Relaxed structures from a DFT study of As on O's site in HfZrO4 (P21)

They can include metastable forms and reference structures, such as a clean host or a free molecule. Learned potentials proposed many of the starting structures, and made any amorphous part.

A periodic cell (AsHf16O63Zr16, charge +7), relaxed in HSE06:
96
Lattice="-0.0046 0 10.5321 10.0993 0 5.2652 -0.0023 10.1551 5.266" pbc="T T T"
O 2.141 0.759 1.823
Zr 1.297 2.765 2.4
Zr 4.055 0.023 2.655
O 2.892 3.366 3.389
O 0.035 6.197 3.786
O 5.077 1.285 3.857
O 0.185 3.677 3.969
O 2.163 0.809 4.367
Hf 3.88 2.624 5.134
Hf 1.127 5.004 5.298
Hf 6.195 0.019 5.395
O 2.151 3.255 5.934
O 7.279 3.395 5.996
O 2.331 8.22 6.068
O 4.806 1.248 6.409
O 4.846 6.34 6.433
O 4.843 3.806 6.607
O 2.252 5.605 6.966
O 7.192 0.882 7.061
O 7.239 5.877 7.104
O 0.273 9.219 7.084
O 2.28 0.887 7.287
Zr 1.157 2.636 7.714
Zr 6.226 2.59 7.684
Zr 1.411 7.21 7.706
Zr 6.231 7.579 7.722
Zr 8.832 4.951 7.933
Zr 3.93 5.045 8.022
Zr 3.976 0.054 8.092
O 10.072 1.235 8.288
As 1.198 10.077 8.396
O 7.877 3.259 8.628
O 2.835 3.384 8.647
O 2.483 8.791 8.568
O 7.683 8.471 8.811
O 5.306 1.296 9.091
O 5.171 6.36 9.129
O 0.09 6.463 9.078
O 5.231 3.834 9.249
O 0.173 3.886 9.192
O 0.177 1.238 9.286
O 5.036 8.912 9.314
O 2.63 6.192 9.46
O 0.119 9.23 9.585
O 7.792 5.786 9.66
O 7.92 0.708 9.761
O 2.983 0.819 9.828
Hf 8.853 2.503 10.345
Hf 3.905 2.571 10.312
Hf 8.733 7.434 10.331
Hf 3.887 7.594 10.425
Hf 6.204 5.032 10.648
Hf 1.181 5.097 10.568
Hf 6.269 0 10.705
O 7.24 3.267 11.226
O 2.255 3.368 11.211
Hf 1.189 10.009 11.261
O 2.31 8.327 11.464
O 7.541 8.659 11.515
O 4.871 1.28 11.723
O 4.857 6.342 11.706
O 9.999 6.454 11.691
O 9.874 1.262 11.819
O 9.871 3.873 11.843
O 4.901 3.806 11.913
O 4.964 8.869 11.944
O 7.31 5.965 12.244
O 2.232 5.744 12.281
O 7.2 0.735 12.467
Zr 6.226 2.538 12.984
Zr 6.211 7.58 12.996
Zr 1.257 7.354 13.154
Zr 8.503 9.923 13.237
Zr 3.907 5.059 13.275
Zr 8.897 5.169 13.251
O 7.883 3.391 13.826
O 7.868 8.229 14.025
O 2.594 8.675 14.113
O 5.21 6.33 14.334
O 5.235 3.815 14.566
O 5.22 8.876 14.568
O 2.665 6.052 14.802
O 7.897 5.823 15.037
O 7.801 0.921 15.053
Hf 8.832 2.666 15.444
Hf 3.922 7.565 15.58
Hf 8.897 7.56 15.742
Hf 1.472 9.807 15.653
Hf 6.238 5.09 15.911
O 7.289 8.405 16.593
O 9.953 6.239 16.957
O 9.908 3.657 17.066
O 4.906 8.877 17.204
O 9.96 8.756 17.49
Zr 8.836 10.132 18.732
O 10.09 8.748 20.064

A periodic cell (AsHf16O63Zr16, charge +6, net moment 1 μB), relaxed in HSE06:
96
Lattice="-0.0046 0 10.5321 10.0993 0 5.2652 -0.0023 10.1551 5.266" pbc="T T T"
O 2.146 0.842 1.732
Zr 1.3 2.801 2.402
O 0.005 1.267 3.131
O 2.909 3.342 3.382
O 0.064 6.219 3.827
O 5.093 1.301 3.881
O 0.185 3.71 3.988
O 2.336 0.641 4.269
Hf 3.891 2.643 5.136
Hf 1.119 5.038 5.337
Hf 6.199 0.058 5.414
O 2.14 3.239 5.917
O 7.24 3.358 5.966
O 2.254 8.273 6.111
O 4.793 1.278 6.435
O 4.832 6.358 6.469
O 4.84 3.828 6.616
O 0.019 9.504 6.76
O 2.236 5.596 7.04
O 7.178 0.898 7.086
O 2.245 0.822 7.245
O 7.204 5.838 7.156
Zr 1.167 2.617 7.706
Zr 6.219 2.615 7.698
Zr 6.229 7.603 7.729
Zr 1.501 7.223 7.831
Zr 8.841 4.992 7.981
Zr 4.034 10.149 7.998
Zr 3.965 0.066 8.087
Zr 3.94 5.047 8.057
As 1.142 10.083 8.21
O 2.87 3.317 8.606
O 7.878 3.277 8.627
O 2.932 8.425 8.63
O 7.792 8.412 8.728
O 5.308 1.307 9.104
O 0.117 6.444 9.122
O 0.179 1.239 9.222
O 0.18 3.871 9.206
O 5.196 6.369 9.155
O 5.231 3.844 9.276
O 5.235 8.937 9.313
O 0.064 9.133 9.497
O 2.661 6.051 9.562
O 7.83 5.811 9.741
O 7.909 0.713 9.773
O 2.977 0.828 9.793
Hf 8.849 2.515 10.345
Hf 3.9 2.569 10.326
Hf 8.786 7.491 10.345
Hf 3.899 7.642 10.355
Hf 1.148 5.097 10.616
Hf 6.236 0.012 10.71
Hf 6.199 5.058 10.681
Hf 1.202 10 11.13
O 7.227 3.266 11.226
O 2.239 3.374 11.194
O 2.264 8.287 11.423
O 7.465 8.631 11.482
O 4.854 1.279 11.747
O 9.898 1.259 11.741
O 4.823 6.342 11.73
O 10.004 6.497 11.748
O 4.885 3.816 11.926
O 9.869 3.878 11.864
O 4.907 8.889 11.918
O 7.259 5.918 12.324
O 2.149 5.697 12.389
O 7.201 0.743 12.461
Zr 6.207 2.552 12.981
Zr 6.156 7.581 12.982
Zr 1.2 7.423 13.128
Zr 8.465 9.915 13.245
Zr 3.891 5.086 13.3
Zr 8.907 5.18 13.266
O 7.89 3.371 13.818
O 7.839 8.194 13.992
O 2.619 8.643 14.112
O 5.198 6.359 14.373
O 5.236 3.839 14.569
O 5.205 8.892 14.561
O 0.049 8.733 14.669
O 2.714 6.001 14.913
O 7.836 0.881 15.054
O 7.914 5.796 15.072
Hf 8.82 2.658 15.44
Hf 3.891 7.596 15.623
Hf 1.437 9.847 15.607
Hf 8.885 7.575 15.725
Hf 6.23 5.109 15.93
O 7.259 8.393 16.569
O 9.905 6.264 16.998
O 9.879 3.666 17.084
O 4.894 8.895 17.195
O 9.944 8.784 17.394
Zr 8.844 10.134 18.67

A periodic cell (AsHf16O63Zr16, charge +5), relaxed in HSE06:
96
Lattice="-0.0046 0 10.5321 10.0993 0 5.2652 -0.0023 10.1551 5.266" pbc="T T T"
O 2.136 0.909 1.661
Zr 1.289 2.785 2.418
Zr 4.028 0.007 2.825
O 0.112 1.205 3.251
O 2.903 3.337 3.368
O 0.088 6.235 3.835
O 5.205 1.299 3.884
O 0.182 3.718 4
O 2.665 0.697 4.387
Hf 3.85 2.561 5.112
Hf 6.242 0.057 5.43
Hf 1.116 5.063 5.358
O 2.136 3.249 5.914
O 7.231 3.33 5.954
O 2.188 8.319 6.116
O 4.819 1.271 6.451
O 4.825 6.36 6.481
O 4.833 3.813 6.627
O 7.192 0.884 7.117
O 2.232 5.611 7.062
O 2.209 0.781 7.216
O 7.195 5.829 7.166
Zr 1.172 2.601 7.688
Zr 6.213 2.607 7.702
Zr 6.205 7.612 7.732
Zr 1.54 7.229 7.92
As 1.109 9.989 7.93
Zr 8.845 5.005 7.997
Zr 3.95 0.071 8.058
Zr 3.946 5.04 8.059
O 2.869 3.304 8.598
O 7.881 3.282 8.621
O 3.086 8.306 8.614
O 7.814 8.386 8.693
O 5.295 1.307 9.111
O 0.185 1.237 9.156
O 0.184 3.853 9.218
O 0.127 6.413 9.154
O 5.217 6.356 9.173
O 5.227 3.837 9.29
O 5.295 8.939 9.334
O 2.671 6.014 9.596
O 2.973 0.845 9.752
O 7.869 0.752 9.783
O 7.856 5.803 9.769
Hf 3.892 2.575 10.336
Hf 8.796 7.505 10.337
Hf 8.844 2.535 10.357
Hf 3.921 7.644 10.373
Hf 1.143 5.091 10.636
Hf 6.191 0.019 10.727
Hf 6.199 5.062 10.693
Hf 1.221 10.037 10.951
O 7.223 3.278 11.229
O 2.238 3.391 11.205
O 2.236 8.305 11.352
O 7.446 8.588 11.473
O 9.917 1.267 11.674
O 4.82 6.332 11.747
O 4.835 1.287 11.772
O 9.997 6.545 11.782
O 4.879 3.823 11.932
O 9.866 3.893 11.876
O 4.896 8.882 11.924
O 9.991 9.765 11.856
O 7.21 0.761 12.447
O 2.148 5.734 12.404
O 7.239 5.889 12.355
Zr 6.201 2.567 12.984
Zr 6.135 7.57 12.991
Zr 1.167 7.475 13.079
Zr 3.876 5.092 13.32
Zr 8.906 5.183 13.288
Zr 8.457 9.914 13.341
O 7.897 3.351 13.822
O 7.787 8.175 13.999
O 2.619 8.629 14.095
O 5.183 6.363 14.396
O 5.214 3.826 14.574
O 0.053 8.732 14.617
O 5.173 8.897 14.571
O 10.012 9.051 14.799
O 2.736 5.972 14.966
O 7.885 0.84 15.061
O 7.9 5.771 15.079
Hf 8.821 2.635 15.44
Hf 1.424 9.88 15.518
Hf 3.863 7.611 15.651
Hf 8.868 7.583 15.739
Hf 6.21 5.089 15.937
O 7.237 8.414 16.58
O 9.889 6.266 17.018
O 9.871 3.652 17.098
O 4.866 8.907 17.202
O 9.956 8.813 17.361
Zr 8.85 10.125 18.614

A periodic cell (AsHf16O63Zr16, charge +4, net moment 1 μB), relaxed in HSE06:
96
Lattice="-0.0046 0 10.5321 10.0993 0 5.2652 -0.0023 10.1551 5.266" pbc="T T T"
O 0.067 1.304 1.213
Zr 1.124 2.822 2.41
As 1.829 0.067 2.992
O 2.885 3.197 3.338
O 0.453 1.204 3.765
O 0.15 6.323 3.857
O 5.34 1.337 3.966
O 0.172 3.808 4.02
O 2.809 0.566 4.454
O 2.827 5.832 4.512
O 7.984 0.677 4.625
Hf 3.9 2.603 5.132
Hf 1.173 5.072 5.414
Hf 6.269 0.023 5.519
O 7.216 3.245 5.945
O 2.181 3.266 5.96
O 2.188 8.401 5.977
O 4.829 1.28 6.497
O 4.858 6.341 6.45
O 4.843 3.823 6.637
O 2.175 5.831 7.133
O 7.21 5.766 7.145
O 2.192 0.755 7.217
O 7.256 0.764 7.21
Zr 1.163 2.583 7.744
Zr 6.224 2.59 7.721
Zr 1.117 7.537 7.655
Zr 6.3 7.536 7.696
Zr 3.866 5.106 8.043
Zr 4.405 10.143 8.046
Zr 3.895 0.009 8.104
Zr 8.879 5.105 8.06
O 2.867 8.581 8.515
O 2.859 3.313 8.623
O 7.939 3.252 8.605
O 7.926 8.305 8.597
O 0.165 1.252 9.073
O 5.253 1.288 9.137
O 0.139 6.338 9.069
O 5.194 6.382 9.107
O 0.182 3.804 9.303
O 5.236 3.843 9.283
O 5.338 8.889 9.328
O 0.204 8.88 9.373
O 2.796 5.965 9.745
O 8.02 0.748 9.83
O 7.861 5.819 9.793
O 2.845 0.761 9.926
Hf 3.872 2.571 10.343
Hf 8.882 2.59 10.386
Hf 3.88 7.648 10.382
Hf 8.867 7.598 10.353
Hf 6.29 -0.001 10.641
Hf 1.158 5.125 10.625
Hf 6.18 5.112 10.68
Hf 1.101 10.094 10.974
O 2.186 3.311 11.24
O 7.24 3.294 11.243
O 2.2 8.332 11.288
O 7.222 8.355 11.267
O 9.897 6.344 11.721
O 4.81 6.38 11.725
O 4.861 1.297 11.755
O 9.849 1.285 11.759
O 4.86 3.834 11.908
O 9.91 3.821 11.918
O 9.867 8.874 11.896
O 4.867 8.913 11.958
O 7.183 5.791 12.438
O 7.107 0.685 12.508
O 2.115 5.707 12.451
Zr 6.238 2.624 12.987
Zr 1.189 7.544 13.036
Zr 6.211 7.612 13.004
Zr 3.852 5.08 13.311
Zr 8.877 5.068 13.307
Zr 8.871 10.104 13.309
O 7.934 3.236 13.88
O 2.839 8.383 13.902
O 7.92 8.373 13.868
O 5.195 6.356 14.364
O 5.21 3.834 14.554
O 0.144 8.848 14.556
O 5.233 8.895 14.59
O 7.88 5.83 15.054
Hf 8.93 2.526 15.623
Hf 3.857 7.606 15.614
Hf 8.912 7.583 15.62
Hf 1.107 10.075 15.797
Hf 6.211 5.074 15.922
O 7.294 8.38 16.495
O 9.915 6.368 16.98
O 9.836 3.878 17.141
O 4.973 8.854 17.171
O 9.926 8.876 17.278
Zr 8.84 10.151 18.607

A periodic cell (AsHf16O63Zr16, charge +3), relaxed in HSE06:
96
Lattice="-0.0046 0 10.5321 10.0993 0 5.2652 -0.0023 10.1551 5.266" pbc="T T T"
O 0.071 1.314 1.223
Zr 1.176 3.01 2.397
As 1.648 0.554 2.765
O 2.896 3.314 3.393
O 0.316 1.259 3.745
O 5.26 1.292 3.932
O 0.143 6.358 3.874
O 0.139 3.871 4.048
O 2.74 0.595 4.328
O 2.827 5.872 4.526
O 7.965 0.7 4.599
Hf 3.901 2.611 5.129
Hf 6.258 0.036 5.495
Hf 1.167 5.124 5.452
O 7.194 3.232 5.938
O 2.181 3.293 5.957
O 2.205 8.444 5.963
O 4.865 6.342 6.449
O 4.822 1.284 6.486
O 4.842 3.83 6.64
O 7.207 5.777 7.141
O 2.196 0.732 7.152
O 7.233 0.763 7.199
O 2.175 5.867 7.166
Zr 1.171 2.573 7.707
Zr 6.213 2.592 7.725
Zr 6.29 7.545 7.7
Zr 1.204 7.714 7.71
Zr 3.846 5.114 8.046
Zr 3.881 0.011 8.085
Zr 8.867 5.135 8.072
Zr 4.247 10.031 8.091
O 2.871 3.271 8.588
O 7.92 3.277 8.599
O 3.012 8.288 8.565
O 7.93 8.312 8.588
O 0.15 1.262 9.05
O 5.234 1.287 9.136
O 0.181 6.385 9.078
O 5.225 6.361 9.117
O 0.188 3.821 9.272
O 5.229 3.827 9.295
O 5.357 8.895 9.31
O 0.141 8.889 9.366
O 7.969 0.765 9.813
O 2.857 5.836 9.819
O 7.858 5.824 9.806
O 2.821 0.761 9.889
Hf 3.861 2.563 10.345
Hf 3.87 7.608 10.347
Hf 8.865 2.603 10.378
Hf 8.871 7.608 10.369
Hf 1.128 5.154 10.597
Hf 6.253 0.013 10.66
Hf 6.177 5.096 10.692
Hf 1.119 10.057 10.872
O 2.177 3.34 11.194
O 7.22 3.285 11.244
O 2.174 8.282 11.257
O 7.205 8.37 11.255
O 9.88 1.28 11.698
O 4.813 6.356 11.75
O 9.906 6.379 11.746
O 4.805 1.246 11.778
O 4.851 3.811 11.926
O 9.902 3.83 11.917
O 4.844 8.914 11.93
O 9.837 8.893 11.855
O 7.195 5.809 12.434
O 7.147 0.723 12.472
O 2.055 5.637 12.494
Zr 6.214 2.583 12.996
Zr 1.174 7.554 13.03
Zr 6.189 7.616 12.982
Zr 8.848 -0.001 13.305
Zr 3.863 5.101 13.33
Zr 8.91 5.114 13.297
Zr 8.832 10.083 13.306
O 7.918 3.257 13.873
O 2.843 8.37 13.877
O 7.888 8.359 13.862
O 5.214 6.362 14.38
O 0.145 8.857 14.532
O 5.226 3.83 14.562
O 5.222 8.903 14.58
O 7.907 5.82 15.06
Hf 8.913 2.557 15.591
Hf 3.864 7.615 15.618
Hf 8.905 7.599 15.62
Hf 1.084 10.086 15.771
Hf 6.223 5.077 15.923
O 7.279 8.394 16.497
O 9.901 6.396 16.996
O 9.777 3.916 17.092
O 4.953 8.848 17.174
O 9.928 8.888 17.257

A periodic cell (AsHf16O63Zr16, charge +2, net moment 1 μB), relaxed in HSE06:
96
Lattice="-0.0046 0 10.5321 10.0993 0 5.2652 -0.0023 10.1551 5.266" pbc="T T T"
Zr 1.124 2.89 2.454
As 1.852 0.466 2.723
O 2.87 3.302 3.391
O 0.241 1.319 3.861
O 5.291 1.3 3.947
O 0.165 6.367 3.878
O 0.143 3.885 4.058
O 2.765 0.588 4.369
O 2.843 5.842 4.542
O 7.958 0.683 4.597
Hf 3.899 2.597 5.124
Hf 6.265 0.016 5.516
Hf 1.176 5.119 5.463
O 7.191 3.222 5.944
O 2.178 8.402 5.946
O 2.18 3.275 5.968
O 4.818 1.268 6.487
O 10.049 1.319 6.466
O 4.866 6.324 6.458
O 4.842 3.81 6.655
O 2.18 0.73 7.157
O 7.242 0.743 7.217
O 2.178 5.843 7.18
O 7.211 5.755 7.153
Zr 1.167 2.564 7.725
Zr 6.217 2.569 7.741
Zr 6.294 7.522 7.718
Zr 1.22 7.712 7.729
Zr 3.849 5.1 8.064
Zr 8.887 5.135 8.082
Zr 4.321 10.035 8.076
O 2.864 3.259 8.609
O 7.925 3.27 8.6
O 3.045 8.219 8.566
O 7.945 8.284 8.587
O 0.152 1.258 9.07
O 5.214 1.268 9.128
O 5.239 6.327 9.125
O 0.195 6.369 9.097
O 0.186 3.811 9.295
O 5.227 3.802 9.313
O 0.135 8.877 9.373
O 5.369 8.854 9.355
O 7.945 0.755 9.829
O 2.868 5.797 9.841
O 7.875 5.808 9.819
O 2.804 0.743 9.906
Hf 3.846 2.546 10.365
Hf 8.897 2.579 10.369
Hf 3.871 7.597 10.362
Hf 8.884 7.6 10.379
Hf 1.138 5.126 10.638
Hf 6.189 5.077 10.701
Hf 1.088 10.098 10.837
O 2.165 3.308 11.246
O 7.223 3.263 11.245
O 2.176 8.318 11.243
O 7.212 8.34 11.257
O 4.847 1.247 11.753
O 9.851 1.278 11.752
O 4.835 6.343 11.753
O 9.913 6.373 11.758
O 4.847 3.801 11.938
O 9.911 3.824 11.927
O 9.833 8.891 11.867
O 4.856 8.9 11.957
O 7.208 5.79 12.447
O 7.128 0.683 12.496
O 2.097 5.715 12.479
Zr 6.229 2.579 12.994
Zr 1.177 7.579 13.009
Zr 6.218 7.613 13.001
Zr 3.856 5.094 13.327
Zr 8.924 5.105 13.309
Zr 8.918 10.143 13.325
Zr 3.865 10.153 13.349
O 7.922 3.249 13.868
O 2.85 8.353 13.877
O 7.901 8.371 13.867
O 5.216 6.35 14.384
O 0.146 8.87 14.538
O 5.218 3.822 14.569
O 5.216 8.889 14.589
O 7.904 5.808 15.066
Hf 8.909 2.545 15.612
Hf 3.861 7.601 15.624
Hf 8.902 7.593 15.615
Hf 1.053 10.094 15.805
Hf 6.217 5.063 15.933
Hf 6.256 10.147 15.917
O 7.279 8.367 16.505
O 9.899 6.386 17.007
O 9.795 3.9 17.126
O 4.965 8.818 17.169
O 9.923 8.893 17.243
Zr 8.847 10.149 18.58

A periodic cell (AsHf16O63Zr16, charge +1), relaxed in HSE06:
96
Lattice="-0.0046 0 10.5321 10.0993 0 5.2652 -0.0023 10.1551 5.266" pbc="T T T"
As 1.811 0.338 2.399
Zr 1.149 2.854 2.397
O 2.866 3.279 3.372
O 0.603 1.146 3.627
O 0.161 6.331 3.861
O 5.375 1.314 3.954
O 0.15 3.798 4.058
O 7.942 0.674 4.556
O 2.842 5.84 4.554
O 3.066 0.644 4.725
Hf 3.884 2.544 5.14
Hf 1.169 5.101 5.448
Hf 6.274 0.02 5.522
O 2.151 8.383 5.906
O 2.187 3.285 5.973
O 7.19 3.253 5.953
O 9.823 1.366 6.412
O 4.861 6.36 6.466
O 4.876 1.305 6.561
O 4.856 3.838 6.677
O 2.164 0.699 7.245
O 7.226 0.715 7.231
O 2.169 5.818 7.178
O 7.208 5.788 7.159
Zr 1.177 2.561 7.701
Zr 6.203 2.573 7.749
Zr 6.25 7.566 7.717
Zr 1.226 7.718 7.691
Zr 3.872 0.004 8.104
Zr 3.844 5.101 8.071
Zr 8.879 5.117 8.065
Zr 4.212 10.095 8.212
O 2.878 3.24 8.599
O 7.938 3.253 8.59
O 3.044 8.134 8.594
O 7.927 8.303 8.573
O 0.103 1.28 9.01
O 5.254 6.331 9.135
O 0.204 6.389 9.101
O 5.23 1.274 9.181
O 0.182 3.826 9.287
O 5.23 3.802 9.323
O 0.174 8.892 9.327
O 5.348 8.855 9.379
O 8.022 0.769 9.795
O 7.882 5.781 9.821
O 2.787 0.743 9.921
O 2.895 5.755 9.865
Hf 3.846 2.538 10.377
Hf 8.847 2.604 10.4
Hf 3.886 7.587 10.378
Hf 8.874 7.592 10.352
Hf 0.971 0.013 10.523
Hf 1.133 5.145 10.636
Hf 6.263 0.021 10.684
Hf 6.177 5.1 10.704
Hf 1.266 10.115 10.745
O 2.154 3.307 11.207
O 7.204 3.296 11.234
O 2.187 8.286 11.238
O 7.185 8.311 11.238
O 9.977 1.304 11.597
O 9.917 6.369 11.745
O 4.843 1.263 11.808
O 4.833 6.348 11.777
O 9.755 8.867 11.804
O 4.835 3.819 11.937
O 9.892 3.833 11.934
O 4.86 8.912 11.981
O 7.228 0.785 12.421
O 7.207 5.803 12.447
O 2.095 5.711 12.48
Zr 6.204 2.602 13.001
Zr 1.17 7.595 13.004
Zr 6.218 7.623 13.013
Zr 3.845 5.1 13.35
Zr 8.925 5.134 13.316
Zr 8.934 10.134 13.266
O 7.892 3.305 13.847
O 2.876 8.329 13.859
O 7.914 8.37 13.859
O 5.215 6.362 14.396
O 0.142 8.846 14.507
O 5.207 3.829 14.575
O 5.226 8.902 14.621
O 7.906 5.839 15.078
Hf 8.864 2.576 15.577
Hf 3.848 7.63 15.638
Hf 8.931 7.644 15.613
Hf 6.207 5.084 15.939
O 7.288 8.415 16.513
O 9.894 6.409 17.003
O 9.827 3.926 17.126
O 4.943 8.891 17.223
O 9.959 8.919 17.199
Zr 8.865 10.127 18.524

A periodic cell (AsHf16O63Zr16, net moment 1 μB), relaxed in HSE06:
96
Lattice="-0.0046 0 10.5321 10.0993 0 5.2652 -0.0023 10.1551 5.266" pbc="T T T"
As 2.013 0.368 2.27
Zr 1.104 2.783 2.472
O 2.851 3.293 3.376
O 0.191 1.369 3.882
O 0.18 6.377 3.861
O 5.386 1.322 3.971
O 0.15 3.893 4.062
O 7.959 0.672 4.57
O 2.87 5.805 4.553
O 2.996 0.673 4.665
Hf 3.873 2.542 5.12
Hf 1.205 0.028 5.444
Hf 6.287 0.018 5.534
Hf 1.177 5.132 5.455
O 2.097 8.246 5.833
O 7.188 3.241 5.949
O 2.173 3.274 5.971
O 9.847 1.359 6.433
O 4.863 1.288 6.541
O 4.862 6.336 6.458
O 4.854 3.82 6.681
O 2.147 0.716 7.22
O 7.237 0.725 7.234
O 2.168 5.799 7.196
O 7.209 5.764 7.16
Zr 1.169 2.574 7.716
Zr 6.271 7.541 7.713
Zr 1.25 7.741 7.68
Zr 6.208 2.561 7.759
Zr 8.989 0.042 8.04
Zr 3.859 0.003 8.079
Zr 3.85 5.093 8.077
Zr 8.901 5.136 8.075
Zr 4.308 10.079 8.178
O 2.868 3.241 8.616
O 7.927 3.279 8.593
O 3.058 8.117 8.583
O 7.939 8.289 8.565
O 0.125 1.298 9.058
O 5.258 6.31 9.126
O 0.216 6.403 9.105
O 5.203 1.267 9.155
O 0.183 3.838 9.296
O 5.221 3.788 9.333
O 0.189 8.929 9.306
O 5.37 8.826 9.401
O 7.926 0.754 9.824
O 7.891 5.803 9.825
O 2.792 0.723 9.884
O 2.897 5.744 9.874
Hf 3.83 2.529 10.388
Hf 8.916 2.571 10.359
Hf 3.878 7.586 10.379
Hf 8.893 7.613 10.352
Hf 6.247 0.001 10.667
Hf 1.145 5.128 10.662
Hf 6.199 5.074 10.701
O 2.144 3.294 11.249
O 7.214 3.266 11.231
O 2.181 8.34 11.207
O 7.206 8.312 11.246
O 9.897 1.296 11.729
O 4.874 1.265 11.775
O 4.856 6.34 11.76
O 9.909 6.382 11.753
O 9.777 8.903 11.812
O 4.836 3.808 11.94
O 9.905 3.842 11.929
O 4.87 8.902 11.976
O 7.169 0.709 12.474
O 2.123 5.772 12.463
O 7.215 5.786 12.453
Zr 6.231 2.595 12.985
Zr 1.171 7.627 12.967
Zr 6.239 7.622 13.01
Zr 8.876 0 13.266
Zr 3.846 5.09 13.335
Zr 8.94 5.137 13.318
O 2.879 8.324 13.836
O 7.915 3.284 13.85
O 7.93 8.369 13.858
O 5.223 6.354 14.383
O 0.139 8.871 14.476
O 5.212 3.823 14.568
O 5.222 8.892 14.6
O 7.914 5.826 15.078
Hf 8.881 2.576 15.6
Hf 3.853 7.606 15.619
Hf 8.937 7.65 15.594
Hf 0.98 10.149 15.782
Hf 6.211 5.069 15.936
O 7.271 8.365 16.495
O 9.896 6.405 17.002
O 9.827 3.911 17.147
O 4.938 8.85 17.204
O 9.934 8.927 17.163

A periodic cell (AsHf16O63Zr16, charge -1), relaxed in HSE06:
96
Lattice="-0.0046 0 10.5321 10.0993 0 5.2652 -0.0023 10.1551 5.266" pbc="T T T"
As 1.915 0.298 2.283
Zr 1.115 2.721 2.496
O 2.865 3.267 3.372
O 0.111 1.417 3.948
O 0.185 6.383 3.857
O 5.371 1.318 3.952
O 0.158 3.9 4.069
O 7.95 0.687 4.553
O 2.884 5.78 4.555
O 3.062 0.683 4.76
Hf 3.884 2.54 5.133
Hf 1.218 0.043 5.386
Hf 6.287 0.021 5.515
Hf 1.179 5.139 5.458
O 2.074 8.165 5.803
O 2.176 3.275 5.969
O 7.2 3.253 5.956
O 9.845 1.358 6.418
O 4.859 6.339 6.46
O 4.897 1.299 6.551
O 4.867 3.822 6.698
O 2.134 0.712 7.212
O 7.261 0.722 7.217
O 2.161 5.776 7.208
O 7.215 5.783 7.167
Zr 1.171 2.568 7.712
Zr 6.252 7.566 7.716
Zr 1.236 7.744 7.678
Zr 6.228 2.55 7.768
Zr 9.035 0.046 8.037
Zr 3.862 0.014 8.056
Zr 3.848 5.094 8.084
Zr 8.909 5.134 8.078
Zr 4.215 10.091 8.164
O 2.87 3.242 8.614
O 7.926 3.297 8.604
O 3.063 8.079 8.57
O 7.93 8.301 8.563
O 0.132 1.304 9.063
O 5.209 1.272 9.149
O 5.264 6.313 9.129
O 0.215 6.4 9.113
O 0.186 3.839 9.303
O 5.217 3.789 9.344
O 0.145 8.911 9.334
O 5.345 8.841 9.379
O 2.817 0.732 9.816
O 7.897 0.764 9.818
O 7.899 5.8 9.833
O 2.902 5.733 9.884
Hf 8.9 7.622 10.345
Hf 3.829 2.526 10.389
Hf 8.909 2.582 10.379
Hf 3.881 7.587 10.375
Hf 6.239 0.01 10.667
Hf 1.15 5.118 10.678
Hf 6.204 5.076 10.706
O 7.193 3.274 11.239
O 2.177 8.342 11.186
O 7.193 8.305 11.226
O 2.15 3.293 11.255
O 9.898 1.298 11.74
O 4.87 1.27 11.771
O 4.856 6.34 11.759
O 9.901 6.378 11.756
O 9.76 8.89 11.796
O 4.832 3.809 11.95
O 9.905 3.843 11.935
O 4.869 8.903 11.96
O 7.182 0.72 12.462
O 2.134 5.787 12.466
O 7.215 5.788 12.459
Zr 6.227 2.587 12.994
Zr 1.167 7.644 12.957
Zr 6.242 7.631 13.005
Zr 8.89 0.011 13.262
Zr 3.849 5.085 13.335
Zr 8.942 5.139 13.324
O 7.918 3.284 13.848
O 2.88 8.329 13.826
O 7.925 8.358 13.854
O 5.224 6.358 14.382
O 0.14 8.873 14.464
O 5.223 3.828 14.576
O 5.221 8.898 14.587
O 7.913 5.817 15.084
Hf 8.89 2.575 15.604
Hf 3.855 7.603 15.612
Hf 8.921 7.647 15.606
Hf 1.049 10.149 15.769
Hf 6.213 5.071 15.95
O 7.251 8.366 16.494
O 9.898 6.401 17.006
O 9.842 3.899 17.166
O 4.912 8.856 17.197
O 9.931 8.931 17.155
